Relaxed surfaces of Nb2V4InSn (Pmmn)

Miller indices refer to the conventional cell with roughly a = 4.6 Å, b = 6.2 Å, c = 9.4 Å. A slab's termination, or an adsorbate's site, needn't be the most stable one. Unless it was free, the lattice is the bulk crystal's, which may come from another functional.

A (001) slab (4 In, 8 Nb, 4 Sn and 16 V atoms), relaxed in r2SCAN:
32
Lattice="4.6141 0 0 0 6.1999 0 0 0 31.5909" pbc="T T F"
Sn 3.461 4.65 7.124
Nb 3.461 1.55 7.502
V 1.154 0.066 7.766
V 1.154 3.034 7.765
V 3.461 0.056 9.684
V 3.461 3.043 9.683
Nb 1.154 1.55 9.944
In 1.154 4.649 10.079
In 3.461 1.551 12.073
Nb 3.461 4.65 12.188
V 1.154 3.171 12.456
V 1.154 6.13 12.456
V 3.461 3.175 14.45
V 3.461 6.125 14.449
Nb 1.154 4.65 14.684
Sn 1.154 1.55 14.762
Sn 3.461 4.65 16.829
Nb 3.461 1.55 16.907
V 1.154 0.075 17.141
V 1.154 3.025 17.142
V 3.461 0.071 19.135
V 3.461 3.03 19.135
Nb 1.154 1.55 19.403
In 1.154 4.651 19.518
In 3.461 1.549 21.512
Nb 3.461 4.65 21.647
V 1.154 3.156 21.907
V 1.154 6.143 21.908
V 3.461 3.166 23.825
V 3.461 6.134 23.826
Nb 1.154 4.65 24.089
Sn 1.154 1.55 24.467

A (011) slab (4 In, 8 Nb, 4 Sn and 16 V atoms), relaxed in r2SCAN:
32
Lattice="4.6141 0 0 0 11.2875 0 0 0 23.6795" pbc="T T F"
Sn 1.154 5.047 7.261
In 1.154 10.685 7.292
V 1.154 2.253 7.61
V 1.154 7.833 7.594
V 3.461 0.69 8.51
Nb 3.461 3.332 8.526
V 3.461 6.271 8.535
Nb 3.461 8.947 8.529
Nb 1.154 1.223 9.932
V 1.154 3.922 9.919
Nb 1.154 6.848 9.922
V 1.154 9.523 9.913
V 3.461 2.246 11.083
Sn 3.461 5.072 11.097
V 3.461 7.867 11.081
In 3.461 10.734 11.065
V 1.154 0.088 12.597
In 1.154 2.888 12.615
V 1.154 5.755 12.598
Sn 1.154 8.55 12.583
Nb 3.461 1.112 13.748
V 3.461 4.099 13.766
Nb 3.461 6.774 13.757
V 3.461 9.7 13.761
V 1.154 7.351 15.145
V 1.154 1.644 15.17
Nb 1.154 4.675 15.151
Nb 1.154 10.29 15.154
V 3.461 0.081 16.07
V 3.461 5.788 16.085
In 3.461 2.936 16.387
Sn 3.461 8.574 16.418

A (100) slab (6 In, 12 Nb, 6 Sn and 24 V atoms), relaxed in r2SCAN:
48
Lattice="6.1999 0 0 0 9.4323 0 0 0 26.3151" pbc="T T F"
Sn 4.65 1.121 7.075
In 1.55 5.839 7.074
Nb 1.55 1.115 7.41
Nb 4.65 5.846 7.424
V 0.08 3.421 7.537
V 3.019 3.42 7.536
V 3.2 8.179 7.563
V 6.1 8.179 7.562
V 0.071 1.332 9.637
V 3.029 1.332 9.637
V 3.175 6.067 9.629
V 6.124 6.067 9.629
Nb 1.55 3.63 9.682
Nb 4.65 8.344 9.707
Sn 1.55 8.38 9.748
In 4.65 3.685 9.751
Nb 1.55 1.12 11.989
Sn 4.65 1.051 11.962
V 0.081 3.359 12.041
V 3.018 3.359 12.041
In 1.55 5.741 11.968
Nb 4.65 5.824 11.991
V 3.172 8.103 12.044
V 6.127 8.103 12.044
V 0.072 1.329 14.272
V 3.027 1.329 14.271
Nb 1.55 3.609 14.324
In 4.65 3.691 14.347
V 3.181 6.073 14.274
V 6.118 6.073 14.274
Nb 4.65 8.312 14.326
Sn 1.55 8.381 14.353
Nb 1.55 1.088 16.609
Sn 4.65 1.052 16.567
In 1.55 5.747 16.564
Nb 4.65 5.802 16.633
V 0.075 3.366 16.686
V 3.024 3.366 16.686
V 3.171 8.1 16.678
V 6.129 8.1 16.678
V 0.1 1.253 18.753
V 3 1.253 18.753
V 3.18 6.011 18.779
V 6.119 6.012 18.779
Nb 1.55 3.586 18.891
Nb 4.65 8.318 18.905
In 4.65 3.594 19.241
Sn 1.55 8.311 19.241

A (010) slab (4 In, 8 Nb, 4 Sn and 16 V atoms), relaxed in r2SCAN:
32
Lattice="4.6141 0 0 0 9.4323 0 0 0 27.0395" pbc="T T F"
V 3.461 6.255 7.555
V 1.154 7.985 7.588
Sn 1.154 1.116 8.693
In 3.461 3.656 8.674
Nb 1.154 5.793 8.856
Nb 3.461 8.404 8.862
V 3.461 6.033 10.36
V 1.154 8.151 10.373
V 3.461 1.338 10.488
V 1.154 3.352 10.476
Nb 1.154 1.103 11.943
Nb 3.461 3.62 11.94
In 1.154 5.741 11.969
Sn 3.461 8.381 11.971
V 3.461 1.343 13.431
V 1.154 3.346 13.43
V 3.461 6.086 13.61
V 1.154 8.089 13.609
Sn 1.154 1.052 15.068
In 3.461 3.692 15.07
Nb 1.154 5.812 15.1
Nb 3.461 8.329 15.097
V 3.461 6.08 16.563
V 1.154 8.095 16.552
V 3.461 1.281 16.666
V 1.154 3.399 16.679
Nb 1.154 1.029 18.178
Nb 3.461 3.639 18.183
Sn 3.461 8.316 18.346
In 1.154 5.777 18.365
V 3.461 1.447 19.451
V 1.154 3.177 19.485
